Relaxed surfaces of N2Th2P4Mg4KNa (P4mm)

Miller indices refer to the conventional cell with roughly a = 4.2 Å, c = 16.3 Å. A slab's termination, or an adsorbate's site, needn't be the most stable one. Unless it was free, the lattice is the bulk crystal's, which may come from another functional.

A (001) slab (1 K, 4 Mg, 2 N, 1 Na, 4 P and 2 Th atoms), relaxed in r2SCAN+rVV10 with the first 5 atoms held:
14
Lattice="4.1873 0 0 0 4.1873 0 0 0 29.9047" pbc="T T F"
Th 2.094 2.094 13.763
N 2.094 0 14.85
N 0 2.094 14.85
Th 0 0 15.954
P 2.094 2.094 17.791
Na 0 0 7.922
P 2.094 2.094 8.9
Mg 2.094 0 10.41
Mg 0 2.094 10.41
P 0 0 11.906
Mg 2.094 0 19.296
Mg 0 2.094 19.296
P 0 0 20.784
K 2.094 2.094 22.138

A (103) slab (4 K, 16 Mg, 8 N, 4 Na, 16 P and 8 Th atoms), relaxed in r2SCAN+rVV10 with the first 23 atoms held:
56
Lattice="4.1873 0 0 0 20.654 0 0 0 28.5718" pbc="T T F"
P 2.094 19.152 11.875
P 0 2.151 12.037
Mg 2.094 9.461 12.362
Th 0 16.421 12.42
Th 2.094 13.408 12.749
Mg 0 20.353 12.796
P 2.094 6.994 13.11
P 0 10.645 13.27
N 0 14.27 13.41
Mg 0 8.187 14.024
Na 0 4.862 14.114
K 2.094 1.914 14.493
Mg 2.094 19.08 14.458
N 2.094 12.997 15.072
P 2.094 16.605 15.199
P 0 20.258 15.361
Mg 2.094 6.914 15.686
Th 0 13.874 15.744
Th 2.094 10.861 16.073
Mg 0 17.806 16.119
P 2.094 4.447 16.434
P 0 8.098 16.594
N 0 11.724 16.734
K 2.094 6.98 7.619
Mg 2.094 3.387 7.738
P 0 4.629 8.364
P 2.094 0.926 8.581
N 2.094 17.969 8.599
Mg 2.094 12.019 9.003
Th 0 18.835 9.18
Mg 0 2.138 9.362
Th 2.094 15.86 9.493
P 0 13.231 9.679
P 2.094 9.568 9.773
N 0 16.739 10.121
Mg 0 10.75 10.61
Na 0 7.506 10.713
K 2.094 4.461 11.018
Mg 2.094 1.006 11.115
N 2.094 15.522 11.765
Mg 0 5.614 17.371
Na 0 2.394 17.458
K 2.094 20.006 17.826
Mg 2.094 16.516 17.893
N 2.094 10.517 18.375
P 0 17.657 18.746
P 2.094 13.998 18.798
Th 0 11.414 18.998
Mg 2.094 4.432 19.095
Th 2.094 8.44 19.303
Mg 0 15.227 19.494
P 0 5.588 19.904
N 0 9.277 19.886
P 2.094 1.882 19.977
Na 0 20.465 20.494
Mg 0 3.121 20.667

A (102) slab (3 K, 12 Mg, 6 N, 3 Na, 12 P and 6 Th atoms), relaxed in r2SCAN+rVV10 with the first 14 atoms held:
42
Lattice="4.1873 0 0 0 18.4097 0 0 0 25.9635" pbc="T T F"
Th 2.094 10.756 11.539
K 2.094 1.671 11.6
Mg 2.094 6.804 11.871
N 0 11.724 12.033
Mg 2.094 16.644 12.195
P 0 8.133 12.55
P 0 17.966 12.871
P 2.094 4.513 13.052
P 2.094 14.344 13.372
Mg 0 5.852 13.736
N 2.094 10.772 13.898
Mg 0 15.691 14.06
Na 0 2.598 14.425
Th 0 11.756 14.4
K 2.094 3.556 7.71
Mg 2.094 8.675 8.123
Th 2.094 12.47 8.074
N 0 13.292 8.393
Mg 2.094 0.064 8.46
P 0 9.989 8.571
P 0 1.38 8.864
P 2.094 6.421 9.309
P 2.094 16.192 9.699
Mg 0 7.724 9.931
N 2.094 12.667 10.234
Mg 0 17.537 10.271
Na 0 4.545 10.666
Th 0 13.735 10.674
Th 2.094 8.774 15.244
K 2.094 18.169 15.319
Mg 2.094 4.929 15.646
N 0 9.821 15.687
Mg 2.094 14.779 16.024
P 0 6.232 16.246
P 0 16.057 16.673
P 2.094 2.616 17.006
P 2.094 12.481 17.351
Mg 0 3.952 17.452
N 2.094 9.189 17.526
Mg 0 13.808 17.83
Na 0 0.639 17.852
Th 0 10.024 17.85
